Relaxed point defects in Ba2Si5N8 (Pmn21)

Each is one defect in a periodic cell, named by the atoms that it adds and removes. Nearby atoms may have rearranged, and its site needn't be the most stable one. Unless it was free, the lattice is the bulk crystal's, which may come from another functional.

One interstitial S atom (Ba16N64SSi40, charge -2), loosely relaxed in r2SCAN:
121
Lattice="0 6.9675 -9.3863 0 6.9675 9.3863 11.567 6.9675 0" pbc="T T T"
N 5.806 11.008 -8.469
Si 7.229 11.58 -7.614
N 9.984 13.226 -7.465
N 3.002 8.339 -6.161
N 4.378 10.83 -5.992
N 7.219 10.85 -5.981
N 10.143 10.773 -6.006
Ba 5.751 7.973 -5.939
Ba 11.518 14.901 -5.832
Si 2.911 9.89 -5.537
Si 8.657 9.894 -5.542
Si 0.002 4.14 -4.977
Si 5.784 11.15 -4.956
Ba 2.891 6.112 -4.743
Ba 8.674 13.073 -4.707
N 5.805 12.705 -4.371
N 11.562 12.665 -4.444
N 8.681 9.876 -3.759
N 0.008 9.938 -3.704
N 2.911 9.875 -3.748
N 5.789 9.921 -3.709
N 11.56 9.89 -3.729
Si 11.564 13.551 -2.988
Si 5.787 6.596 -2.902
N 1.374 7.605 -2.913
Si 1.458 9.284 -2.927
Si 4.341 9.296 -2.906
Si 7.235 9.308 -2.906
Si 10.123 9.281 -2.908
Si 5.787 13.57 -2.903
N 10.191 14.587 -2.896
Si 10.125 16.267 -2.933
N 4.413 7.616 -2.818
N 7.159 7.629 -2.819
N 7.171 14.594 -2.835
N 0.06 12.395 -1.682
N 11.545 12.489 -1.689
N 5.81 5.562 -1.518
N 5.787 12.532 -1.524
N 1.486 3.145 -1.357
Ba 2.888 5.864 -1.309
N 1.467 9.98 -1.282
N 4.326 10.048 -1.285
N 10.099 10.036 -1.284
N 7.252 10.074 -1.29
Ba 8.682 12.906 -1.272
N 7.261 17.027 -1.299
N 10.1 16.995 -1.304
Ba 2.884 12.93 -1.232
Si 0.015 10.932 -0.901
Si 5.781 11 -0.863
Si 11.556 11.012 -0.899
Si 2.893 9.696 -0.256
Si 8.69 16.685 -0.266
Si 2.803 2.732 -0.18
Si 8.678 9.746 -0.245
Ba 11.311 7.479 -0.105
Ba 0.025 7.561 0.038
Ba 5.764 7.788 0.006
Ba 5.796 14.771 -0.005
N 2.9 8.129 0.307
N 8.615 8.174 0.317
N 3.201 15.087 0.251
N 8.728 15.133 0.324
N 11.481 11.623 0.741
N 2.971 4.114 0.914
N 5.78 11.01 0.919
N 11.562 18.007 0.89
N 2.896 10.932 0.973
N 8.676 11.007 0.973
N 8.674 17.922 0.967
S 0.914 2.366 1.372
Si 1.436 4.557 1.761
Si 4.371 4.648 1.77
Si 2.92 7.299 1.808
Si 8.638 7.321 1.8
Si 1.454 11.578 1.762
Si 4.334 11.582 1.781
Si 7.216 11.603 1.768
Si 10.113 11.686 1.777
N 1.531 13.246 1.837
N 7.264 13.282 1.832
Si 2.874 14.337 1.771
Si 8.628 14.327 1.825
Si 10.116 18.525 1.778
N 4.333 6.326 1.905
N 7.275 6.29 1.861
N 4.24 13.243 1.915
N 1.58 6.271 1.987
N 9.965 13.327 2.082
N 2.928 8.359 3.165
N 8.633 8.355 3.176
N 8.573 15.346 3.197
Ba 0.03 7.996 3.435
N 1.429 10.791 3.375
N 4.374 10.807 3.396
N 7.221 10.841 3.388
N 10.168 10.815 3.362
N 1.516 3.964 3.517
Ba 5.777 7.985 3.478
Si 2.909 9.878 3.823
Si 8.692 9.9 3.803
Si 0.026 4.187 4.42
Si 5.793 11.148 4.428
Ba 2.891 6.117 4.674
Ba 8.695 13.091 4.676
N 11.508 12.733 4.936
N 5.786 12.703 5.011
N 2.901 9.87 5.597
N 8.684 9.89 5.598
N 5.796 9.925 5.671
Si 0.009 6.569 6.42
N 1.372 7.614 6.512
N 4.425 7.637 6.547
Si 1.457 9.302 6.464
Si 4.336 9.32 6.49
Si 7.243 9.309 6.462
N 10.188 14.562 6.559
N 4.304 10.09 8.08
Ba 8.609 12.84 8.09
Si 5.764 10.984 8.518

One interstitial S atom (Ba16N64SSi40), loosely relaxed in r2SCAN:
121
Lattice="0 6.9675 -9.3863 0 6.9675 9.3863 11.567 6.9675 0" pbc="T T T"
N 5.786 11 -8.479
Si 7.223 11.57 -7.618
N 10.049 13.284 -7.522
N 2.915 8.339 -6.213
N 4.364 10.817 -5.994
N 7.211 10.801 -6.001
N 10.122 10.862 -5.98
Ba -0.001 7.943 -5.937
Ba 5.797 7.967 -5.945
Si 2.908 9.876 -5.567
Si 8.671 9.867 -5.574
Si 5.787 11.139 -4.964
Si 0.001 4.188 -4.939
Ba 2.912 6.118 -4.683
Ba 8.657 13.088 -4.686
N 0.001 5.748 -4.419
N 5.811 12.698 -4.388
N 0.001 2.894 -3.767
N 0.001 9.781 -3.771
N 8.681 9.822 -3.795
N 2.891 9.854 -3.784
N 5.786 9.91 -3.728
Si 0.002 6.566 -2.942
Si 5.774 6.59 -2.91
Si 1.456 9.265 -2.933
Si 4.336 9.303 -2.925
Si 7.231 9.288 -2.929
Si 10.123 9.265 -2.929
Si 5.795 13.556 -2.911
Si 10.114 16.232 -2.933
N 1.383 7.584 -2.82
N 4.41 7.626 -2.823
N 7.155 7.61 -2.846
N 7.159 14.593 -2.823
N 10.187 14.551 -2.821
N 0.002 5.5 -1.6
N 5.767 5.569 -1.522
N 5.802 12.536 -1.522
N 1.475 3.086 -1.319
N 1.455 10.065 -1.319
N 4.317 10.087 -1.319
N 7.246 10.056 -1.316
N 10.095 10.053 -1.318
N 0.001 12.575 -1.294
N 10.115 17.033 -1.319
N 7.252 17.055 -1.319
Ba 2.893 5.914 -1.224
Ba 2.917 12.901 -1.233
Ba 8.679 12.882 -1.224
Si 0.001 4.001 -0.889
Si 5.788 11 -0.879
Si 0.001 10.984 -0.819
Si 2.902 2.757 -0.28
Si 8.667 9.724 -0.28
Si 2.895 9.757 -0.288
Si 8.674 16.724 -0.288
Ba 0 7.695 -0.225
Ba 5.776 7.797 -0.014
Ba 5.795 14.77 -0.011
Ba -0.001 0.91 0.085
N 2.929 8.203 0.272
N 8.653 8.17 0.305
N 2.915 15.138 0.304
N 8.639 15.17 0.271
N 0 3.994 0.9
N 5.783 10.998 0.907
N 2.905 3.961 0.975
N 8.661 10.928 0.975
N 0.001 10.982 0.969
N 2.883 10.975 0.968
N 8.686 17.942 0.968
N 1.539 6.279 1.578
N 10.028 13.247 1.576
Si 1.444 4.608 1.732
Si 2.891 7.308 1.725
Si 10.123 11.575 1.73
Si 8.677 14.277 1.724
Si 4.342 4.601 1.77
Si 8.658 7.323 1.784
Si 1.455 11.618 1.777
Si 4.345 11.57 1.768
Si 7.226 11.569 1.77
Si 2.911 14.291 1.784
Si 10.113 18.585 1.777
N 4.264 6.282 1.861
N 7.296 6.281 1.862
N 4.272 13.248 1.861
N 1.52 13.285 1.864
N 7.304 13.25 1.861
Ba -0.001 8.666 2.694
N 2.85 8.354 3.109
N 8.719 15.32 3.11
N 8.655 8.339 3.174
N 1.448 3.843 3.382
Ba 5.771 7.963 3.444
N 4.358 10.801 3.385
N 7.204 10.818 3.393
N 10.12 10.811 3.381
N 1.446 10.862 3.406
Si 2.898 9.868 3.813
Si 8.66 9.876 3.819
S -0.001 6.312 3.947
Si 0.001 4.062 4.403
Si 5.782 11.14 4.424
Ba 2.884 6.163 4.703
Ba 8.691 13.132 4.7
N 5.759 12.699 4.998
N 0 5.441 5.439
N 2.889 9.822 5.591
N 8.679 9.854 5.603
N 5.783 9.91 5.659
N 4.415 7.609 6.541
Si 1.447 9.265 6.457
Si 4.339 9.288 6.458
Si 7.233 9.302 6.461
Si 0.002 6.612 6.716
N 1.38 7.596 6.67
N 10.19 14.564 6.671
N 4.323 10.057 8.07
Ba 8.651 12.902 8.156
Si 5.781 11 8.507

One interstitial S atom (Ba16N64SSi40, charge +2), loosely relaxed in r2SCAN:
121
Lattice="0 6.9675 -9.3863 0 6.9675 9.3863 11.567 6.9675 0" pbc="T T T"
N 5.776 11.024 -8.467
Si 7.219 11.58 -7.605
N 10.04 13.279 -7.504
N 2.931 8.345 -6.213
N 4.37 10.815 -5.981
N 7.209 10.786 -6
Ba 0.001 8.005 -5.945
Ba 5.801 7.974 -5.924
N 10.151 10.876 -5.943
Si 8.683 9.907 -5.563
Si 2.927 9.864 -5.537
Si 0 4.315 -4.891
Si 5.793 11.135 -4.949
Ba 2.901 6.144 -4.669
Ba 8.667 13.112 -4.669
N 0 5.863 -4.358
N 5.803 12.698 -4.388
N 2.897 9.877 -3.765
N 8.665 9.883 -3.786
N 0.001 9.922 -3.722
N 5.776 9.909 -3.715
N 0.001 3.134 -3.582
Si 5.778 6.587 -2.909
N 7.164 7.608 -2.866
Si 1.451 9.335 -2.907
Si 4.334 9.299 -2.903
Si 7.223 9.291 -2.931
Si 10.099 9.36 -2.888
Si 5.79 13.555 -2.909
Si 10.118 16.303 -2.907
Si 0.001 6.646 -2.847
N 4.411 7.622 -2.806
N 7.157 14.589 -2.806
N 1.379 7.662 -2.739
N 10.19 14.63 -2.739
N 0 5.576 -1.48
N 5.784 5.566 -1.522
N 5.785 12.534 -1.521
N 0.001 12.604 -1.494
N 1.503 3.103 -1.288
N 7.227 10.042 -1.31
N 1.463 10.131 -1.299
N 4.312 10.073 -1.289
N 10.066 10.071 -1.287
Ba 2.89 12.907 -1.259
N 7.256 17.04 -1.288
N 10.106 17.099 -1.299
Ba 2.883 5.914 -1.231
Ba 8.685 12.884 -1.23
Si 0.001 4.004 -0.916
Si 5.781 11.001 -0.868
Si 0.001 11.07 -0.857
Si 2.935 2.719 -0.289
Si 8.634 9.688 -0.288
Si 2.886 9.782 -0.268
Si 8.683 16.749 -0.268
Ba 0.001 7.986 -0.11
Ba 0.001 0.838 0.029
Ba 5.766 7.79 -0.005
Ba 5.802 14.757 -0.004
N 8.648 8.137 0.296
N 2.851 8.206 0.285
N 2.922 15.103 0.294
N 8.722 15.173 0.286
N 0.001 3.826 0.873
N 0 11.031 0.936
N 5.793 11.024 0.919
N 2.928 3.899 0.981
N 8.641 10.87 0.981
N 2.888 10.975 0.999
N 8.68 17.942 0.999
N 1.475 6.128 1.575
N 10.098 13.099 1.588
Si 1.451 4.348 1.729
Si 2.863 7.382 1.747
Si 10.119 11.317 1.731
Si 8.706 14.351 1.748
Si 4.334 4.581 1.788
Si 8.649 7.312 1.793
Si 7.234 11.549 1.788
Si 1.442 11.606 1.795
Si 4.349 11.578 1.782
Si 2.919 14.279 1.792
Si 10.126 18.574 1.795
N 4.125 6.259 1.88
N 7.268 6.29 1.886
N 7.445 13.227 1.879
N 1.528 13.278 1.882
N 4.3 13.256 1.888
S 0.007 6.152 2.409
N 2.749 8.35 3.146
N 8.812 15.319 3.148
N 8.637 8.345 3.174
N 1.447 3.817 3.398
N 4.358 10.783 3.386
N 7.198 10.816 3.405
N 10.122 10.783 3.398
N 1.416 10.875 3.443
Ba 5.767 7.975 3.461
Si 2.883 9.905 3.822
Si 8.642 9.864 3.849
Ba 11.561 15.409 3.782
Si 0 4.182 4.432
Si 5.774 11.134 4.437
Ba 2.912 6.123 4.711
Ba 8.654 13.09 4.712
N 5.762 12.697 4.999
N 11.563 12.693 5.054
N 2.903 9.882 5.6
N 8.672 9.877 5.622
N 5.793 9.909 5.671
Si 0 6.634 6.489
N 4.404 7.608 6.521
N 1.363 7.679 6.5
Si 4.345 9.29 6.455
Si 7.234 9.299 6.483
Si 1.469 9.358 6.497
N 10.205 14.648 6.502
N 4.342 10.041 8.075
Ba 8.677 12.907 8.128
Si 5.788 11.001 8.518

One interstitial S atom (Ba16N64SSi40, charge -1, atomic moments summing to 0.7 μB), loosely relaxed in r2SCAN:
121
Lattice="0 6.9675 -9.3863 0 6.9675 9.3863 11.567 6.9675 0" pbc="T T T"
N 5.806 11.013 -8.471
Si 7.232 11.578 -7.61
N 9.988 13.224 -7.45
N 2.942 8.356 -6.187
N 4.383 10.826 -5.993
N 7.223 10.83 -5.984
N 10.149 10.773 -6.004
Ba 5.765 7.985 -5.941
Ba 11.496 14.867 -5.799
Si 8.668 9.88 -5.55
Si 2.911 9.9 -5.54
Si 0.002 4.135 -4.966
Si 5.791 11.146 -4.955
Ba 2.891 6.113 -4.722
Ba 8.662 13.061 -4.694
N 11.566 12.642 -4.378
N 5.805 12.702 -4.371
N 2.908 9.873 -3.757
N 8.682 9.865 -3.767
N 0.012 9.934 -3.715
N 5.792 9.918 -3.711
N 11.561 9.879 -3.726
Si 5.78 6.597 -2.907
N 1.369 7.605 -2.877
Si 1.459 9.286 -2.927
Si 4.343 9.301 -2.911
Si 7.237 9.301 -2.91
Si 10.121 9.268 -2.916
Si 11.561 13.544 -2.934
Si 5.79 13.569 -2.901
N 10.193 14.587 -2.874
Si 10.125 16.27 -2.933
N 4.41 7.621 -2.825
N 7.158 7.622 -2.827
N 7.171 14.595 -2.834
N 0.067 12.399 -1.7
N 11.534 12.521 -1.58
N 5.799 5.565 -1.522
N 5.791 12.536 -1.521
N 1.489 3.139 -1.356
Ba 2.893 5.895 -1.286
N 1.472 9.997 -1.288
N 10.106 10.026 -1.288
N 4.328 10.063 -1.296
N 7.255 10.069 -1.295
N 7.258 17.036 -1.303
N 10.101 17.006 -1.307
Ba 2.884 12.936 -1.237
Ba 8.672 12.908 -1.247
Si 0.017 10.947 -0.91
Si 5.785 11.002 -0.867
Si 11.563 10.991 -0.911
Si 2.903 9.72 -0.264
Si 8.676 9.731 -0.251
Si 8.683 16.696 -0.27
Si 2.841 2.76 -0.211
Ba 11.274 7.45 -0.123
Ba 0.021 7.719 0.007
Ba 5.776 7.799 0.008
Ba 5.79 14.776 -0.001
N 2.922 8.158 0.302
N 8.615 8.162 0.318
N 3.141 15.116 0.282
N 8.707 15.144 0.311
N 11.522 11.37 0.826
N 2.972 4.109 0.924
N 5.781 11.009 0.917
N 11.562 18.014 0.883
N 2.896 10.952 0.971
N 8.674 10.98 0.975
N 8.675 17.926 0.967
S 0.851 2.385 1.385
Si 1.487 4.613 1.786
Si 4.38 4.65 1.774
Si 2.923 7.324 1.794
Si 8.638 7.315 1.807
Si 1.449 11.585 1.761
Si 4.339 11.58 1.781
Si 7.216 11.591 1.769
Si 10.097 11.643 1.789
N 1.528 13.259 1.837
N 7.283 13.27 1.84
Si 2.892 14.312 1.781
Si 8.647 14.313 1.798
Si 10.116 18.525 1.78
N 1.556 6.312 1.9
N 4.315 6.326 1.911
N 7.272 6.288 1.872
N 4.257 13.247 1.917
N 10.01 13.306 1.952
N 8.634 8.349 3.183
N 2.912 8.363 3.164
N 8.617 15.327 3.18
Ba 0.022 7.997 3.423
N 1.427 10.804 3.377
N 4.37 10.809 3.394
N 7.216 10.835 3.39
N 10.157 10.813 3.371
N 1.523 3.989 3.499
Ba 5.785 7.99 3.474
Si 2.904 9.884 3.822
Si 8.682 9.892 3.813
Si 0.024 4.188 4.414
Si 5.788 11.147 4.428
Ba 2.911 6.13 4.685
Ba 8.681 13.09 4.666
N 11.505 12.736 4.914
N 5.78 12.705 5.005
N 2.9 9.869 5.596
N 8.683 9.89 5.602
N 5.794 9.927 5.672
Si 0.008 6.567 6.401
N 1.373 7.608 6.503
Si 1.459 9.292 6.458
Si 4.337 9.318 6.481
Si 7.241 9.308 6.463
N 4.424 7.635 6.554
N 10.184 14.551 6.551
N 4.307 10.087 8.08
Ba 8.599 12.835 8.083
Si 5.767 10.99 8.517

One interstitial S atom (Ba16N64SSi40, charge +1, atomic moments summing to 0.7 μB), loosely relaxed in r2SCAN:
121
Lattice="0 6.9675 -9.3863 0 6.9675 9.3863 11.567 6.9675 0" pbc="T T T"
N 5.781 11 -8.472
Si 7.22 11.57 -7.614
N 10.047 13.296 -7.544
N 2.935 8.325 -6.206
Ba 0.001 7.942 -5.964
N 4.36 10.814 -5.989
N 7.205 10.801 -5.997
N 10.119 10.884 -5.979
Ba 5.789 7.977 -5.943
Si 2.92 9.856 -5.555
Si 8.666 9.884 -5.562
Si 5.782 11.139 -4.957
Si 0.001 4.212 -4.936
Ba 2.92 6.122 -4.683
Ba 8.649 13.089 -4.684
N 0.001 5.766 -4.415
N 5.791 12.7 -4.384
N 0.001 2.912 -3.771
N 2.892 9.853 -3.774
N 8.674 9.852 -3.789
N 0.001 9.818 -3.744
N 5.78 9.913 -3.72
Si 0.001 6.572 -2.935
Si 5.781 6.59 -2.904
Si 1.459 9.27 -2.921
Si 4.336 9.299 -2.913
Si 7.228 9.297 -2.925
Si 10.116 9.279 -2.943
Si 5.787 13.557 -2.904
Si 10.11 16.237 -2.92
N 1.38 7.591 -2.808
N 4.413 7.621 -2.815
N 7.159 7.617 -2.843
N 7.156 14.588 -2.815
N 10.188 14.558 -2.807
N 0.001 5.506 -1.587
N 5.783 5.566 -1.519
N 5.784 12.534 -1.52
N 0.001 12.548 -1.424
N 1.472 3.079 -1.32
N 10.097 10.046 -1.32
N 1.456 10.059 -1.307
N 4.314 10.071 -1.301
N 7.243 10.063 -1.313
N 7.255 17.039 -1.3
N 10.113 17.026 -1.307
Ba 2.911 5.91 -1.24
Ba 2.911 12.9 -1.229
Ba 8.657 12.877 -1.24
Si 0.001 3.997 -0.894
Si 5.782 10.998 -0.872
Si 0.001 10.988 -0.845
Si 2.905 2.757 -0.285
Si 2.888 9.746 -0.273
Si 8.663 9.725 -0.285
Si 8.681 16.714 -0.273
Ba 0.001 7.702 -0.196
Ba 5.775 7.801 -0.003
Ba 5.794 14.769 -0.002
Ba 0.001 0.881 0.053
N 2.883 8.187 0.297
N 8.648 8.175 0.304
N 2.921 15.142 0.304
N 8.685 15.155 0.297
N 0.001 3.987 0.903
N 0.001 11.017 0.947
N 5.788 11 0.914
N 2.904 3.973 0.967
N 8.665 10.94 0.967
N 2.886 10.968 0.977
N 8.683 17.935 0.977
Si 1.448 4.56 1.749
N 1.528 6.26 1.697
Si 10.121 11.527 1.749
N 10.041 13.228 1.696
Si 4.342 4.602 1.776
Si 2.891 7.32 1.761
Si 8.65 7.325 1.782
Si 1.461 11.632 1.77
Si 4.35 11.57 1.772
Si 7.227 11.569 1.776
N 1.522 13.296 1.842
Si 2.919 14.293 1.782
Si 8.678 14.287 1.761
Si 10.108 18.599 1.77
N 4.254 6.285 1.876
N 7.292 6.28 1.86
N 4.278 13.247 1.859
N 7.316 13.252 1.876
Ba 0.001 8.717 2.701
N 2.833 8.358 3.142
N 8.736 15.325 3.142
N 8.636 8.325 3.18
N 1.451 3.788 3.383
Ba 5.781 7.977 3.444
N 4.365 10.801 3.389
N 7.209 10.814 3.397
N 10.118 10.756 3.383
N 1.451 10.884 3.407
S 0 6.197 3.717
Si 2.903 9.884 3.824
Si 8.649 9.856 3.832
Si 0.001 4.024 4.383
Si 5.787 11.139 4.429
Ba 2.927 6.158 4.702
Ba 8.642 13.125 4.702
N 5.778 12.7 5.002
N 0.001 5.527 5.259
N 2.895 9.852 5.598
N 8.676 9.853 5.613
N 5.789 9.913 5.667
Si 1.452 9.28 6.444
N 4.41 7.617 6.543
Si 4.34 9.297 6.461
Si 7.233 9.299 6.474
Si 0.001 6.633 6.625
N 1.384 7.602 6.605
N 10.184 14.569 6.604
N 4.326 10.062 8.073
Ba 8.657 12.9 8.158
Si 5.786 10.998 8.514

One interstitial Na atom (Ba16N64NaSi40, charge +1), relaxed in r2SCAN:
121
Lattice="0 6.9675 -9.3863 0 6.9675 9.3863 11.567 6.9675 0" pbc="T T T"
N 5.773 11.013 -8.475
Si 7.218 11.578 -7.614
N 10.034 13.25 -7.513
N 2.846 8.374 -6.228
N 4.362 10.821 -5.996
N 7.207 10.815 -5.995
N 10.142 10.805 -5.998
Ba 5.797 7.986 -5.931
Ba 11.437 14.781 -5.757
Si 8.672 9.878 -5.563
Si 2.909 9.904 -5.538
Si 5.784 11.148 -4.958
Si 11.563 11.118 -4.956
Ba 2.901 6.121 -4.681
Ba 8.617 13.049 -4.676
N 5.782 12.708 -4.381
N 11.562 12.652 -4.329
N 2.891 9.884 -3.772
N 8.678 9.876 -3.777
N 0.003 9.92 -3.729
N 5.785 9.925 -3.719
N 11.565 9.893 -3.722
Si 5.78 6.606 -2.912
Si 1.448 9.304 -2.921
Si 4.338 9.317 -2.917
Si 7.234 9.309 -2.92
Si 10.115 9.293 -2.92
Si 11.564 13.547 -2.875
Si 5.781 13.572 -2.903
N 10.194 14.588 -2.867
Si 10.114 16.274 -2.926
N 1.366 7.622 -2.838
N 4.406 7.636 -2.837
N 7.156 7.629 -2.838
N 7.157 14.599 -2.832
N 11.56 19.475 -1.574
N 5.781 5.58 -1.525
N 11.565 12.546 -1.485
N 5.785 12.551 -1.516
N 1.461 3.087 -1.3
N 1.467 10.068 -1.305
N 4.319 10.09 -1.309
N 7.251 10.073 -1.302
N 10.111 10.052 -1.293
N 7.248 17.044 -1.305
N 10.099 17.027 -1.306
Ba 2.902 5.975 -1.241
Ba 2.894 12.923 -1.248
Ba 8.672 12.91 -1.237
Si 0.002 4.031 -0.868
Si 5.786 11.013 -0.872
Si 11.565 17.96 -0.884
Si 2.917 2.796 -0.309
Si 8.673 9.738 -0.266
Si 2.899 9.766 -0.275
Si 8.671 16.707 -0.27
Ba 11.438 7.659 -0.099
Ba 5.787 7.815 -0.002
Ba 5.798 14.778 0
Ba 11.559 14.801 0.006
N 2.927 8.212 0.302
N 8.672 8.173 0.308
N 8.674 15.149 0.306
N 2.875 15.185 0.333
N 0.018 4.083 0.925
N 5.784 11.009 0.913
N 11.564 17.997 0.902
N 2.867 4.025 0.967
N 2.889 10.992 0.969
N 8.678 10.964 0.972
N 8.668 17.932 0.971
Na 1.258 2.296 1.715
Si 4.339 4.624 1.773
Si 1.449 4.758 1.765
N 1.503 6.403 1.838
Si 8.659 7.315 1.79
Si 2.914 7.378 1.783
Si 1.436 11.596 1.77
Si 4.347 11.578 1.773
Si 7.225 11.581 1.77
Si 10.118 11.588 1.776
Si 2.918 14.261 1.789
Si 8.673 14.29 1.784
Si 10.116 18.538 1.772
N 4.248 6.3 1.867
N 7.286 6.29 1.863
N 1.506 13.287 1.862
N 4.284 13.262 1.868
N 7.3 13.261 1.854
N 10.049 13.265 1.863
N 8.665 8.336 3.18
N 2.912 8.371 3.178
N 8.666 15.312 3.171
N 1.445 3.901 3.37
N 1.423 10.828 3.387
N 4.357 10.832 3.393
N 7.211 10.819 3.388
N 10.146 10.798 3.377
Ba 11.557 14.968 3.442
Ba 5.783 7.99 3.451
Si 2.893 9.902 3.827
Si 8.671 9.879 3.819
Si 11.565 11.141 4.41
Si 5.786 11.152 4.423
Ba 2.903 6.143 4.691
Ba 8.673 13.079 4.684
N 5.779 12.711 4.999
N 11.559 12.708 4.961
N 2.887 9.884 5.61
N 8.676 9.882 5.604
N 5.785 9.925 5.661
Si 11.563 13.549 6.438
N 1.372 7.609 6.538
Si 1.448 9.29 6.461
Si 4.336 9.312 6.452
Si 7.234 9.311 6.462
N 4.407 7.634 6.555
N 10.189 14.577 6.561
N 4.326 10.08 8.07
Ba 8.631 12.876 8.113
Si 5.786 11.013 8.512

One interstitial O atom (Ba16N64OSi40, charge -2), loosely relaxed in r2SCAN:
121
Lattice="0 6.9675 -9.3863 0 6.9675 9.3863 11.567 6.9675 0" pbc="T T T"
N 5.771 10.994 -8.468
Si 7.21 11.562 -7.608
N 10.009 13.257 -7.57
N 3.306 8.456 -6.511
Ba 11.424 15.043 -6.129
N 4.353 10.845 -5.95
N 7.217 10.805 -5.993
N 10.143 10.85 -5.989
Ba 5.808 7.999 -5.937
Si 8.689 9.89 -5.566
Si 2.791 9.693 -5.459
Si 5.772 11.146 -4.959
Si 0.006 4.21 -4.949
Ba 2.836 6.206 -4.736
O 1.743 8.517 -4.681
Ba 8.676 13.092 -4.678
N 0.021 5.775 -4.368
N 5.844 12.708 -4.371
N 8.682 9.875 -3.78
N 5.82 9.942 -3.696
N 11.559 9.929 -3.722
N 3.008 10.122 -3.652
N 11.516 16.936 -3.668
Si 1.493 9.196 -3.088
Si 5.757 6.619 -2.909
N 4.397 7.672 -2.851
Si 7.242 9.307 -2.915
Si 10.115 9.295 -2.928
Si 4.356 9.374 -2.887
Si 5.79 13.561 -2.898
Si 11.551 13.572 -2.854
N 10.154 14.587 -2.857
Si 10.112 16.273 -2.911
N 7.155 7.624 -2.821
N 7.148 14.607 -2.794
N 1.298 7.611 -2.435
N 11.541 19.493 -1.556
N 5.756 5.576 -1.525
N 5.783 12.533 -1.509
N 11.457 12.496 -1.503
N 1.449 3.103 -1.314
N 10.096 10.012 -1.291
N 1.478 10.081 -1.305
N 7.264 10.073 -1.3
Ba 2.897 12.821 -1.307
N 10.088 17.029 -1.285
N 7.243 17.058 -1.3
Ba 2.874 5.918 -1.236
N 4.357 10.049 -1.236
Ba 8.676 12.92 -1.225
Si 0.025 10.982 -0.901
Si 11.54 10.974 -0.858
Si 5.799 10.997 -0.85
Si 2.875 2.752 -0.282
Si 2.868 9.728 -0.277
Si 8.667 9.728 -0.262
Si 8.669 16.707 -0.264
Ba 0.023 0.782 -0.06
Ba 0.04 7.835 -0.002
Ba 5.752 7.792 -0.001
Ba 5.772 14.784 0.011
N 2.819 15.087 0.176
N 2.911 8.172 0.325
N 8.636 8.172 0.313
N 8.643 15.147 0.31
N 0 11.038 0.908
N 5.81 10.969 0.929
N 11.558 10.973 0.927
N 2.884 3.97 0.968
N 2.882 10.94 0.988
N 8.674 10.955 0.979
N 8.665 17.921 0.983
Si 4.346 11.549 1.748
N 4.306 13.215 1.718
Si 2.962 14.283 1.691
Si 1.443 4.578 1.79
Si 4.325 4.569 1.819
Si 2.889 7.303 1.79
Si 8.626 7.308 1.781
Si 1.448 11.599 1.772
Si 7.227 11.575 1.783
Si 10.122 11.572 1.775
N 10.056 13.251 1.849
Si 8.689 14.287 1.783
Si 10.12 18.55 1.762
N 1.517 6.267 1.866
N 4.255 6.267 1.872
N 7.267 6.276 1.868
N 1.554 13.281 1.883
N 7.318 13.253 1.873
N 2.877 8.347 3.172
N 8.606 8.345 3.17
N 8.727 15.324 3.161
N 1.397 3.816 3.386
Ba 0.003 7.977 3.443
N 1.42 10.832 3.395
N 4.35 10.819 3.386
N 7.192 10.826 3.404
N 10.105 10.812 3.393
Ba 5.747 7.959 3.469
Si 2.882 9.889 3.819
Si 8.64 9.883 3.835
Si 11.549 11.125 4.434
Si 5.76 11.152 4.431
Ba 2.893 6.016 4.658
Ba 8.661 13.095 4.676
N 5.77 12.709 5.01
N 11.552 12.709 4.963
N 2.887 9.873 5.606
N 8.655 9.881 5.615
N 5.772 9.92 5.669
Si 11.558 13.551 6.447
N 1.357 7.623 6.527
N 4.403 7.61 6.521
Si 1.442 9.303 6.455
Si 4.325 9.291 6.462
Si 7.222 9.315 6.476
N 10.182 14.582 6.526
N 4.315 10.052 8.081
Ba 8.667 12.899 8.15
Si 5.766 11.008 8.522
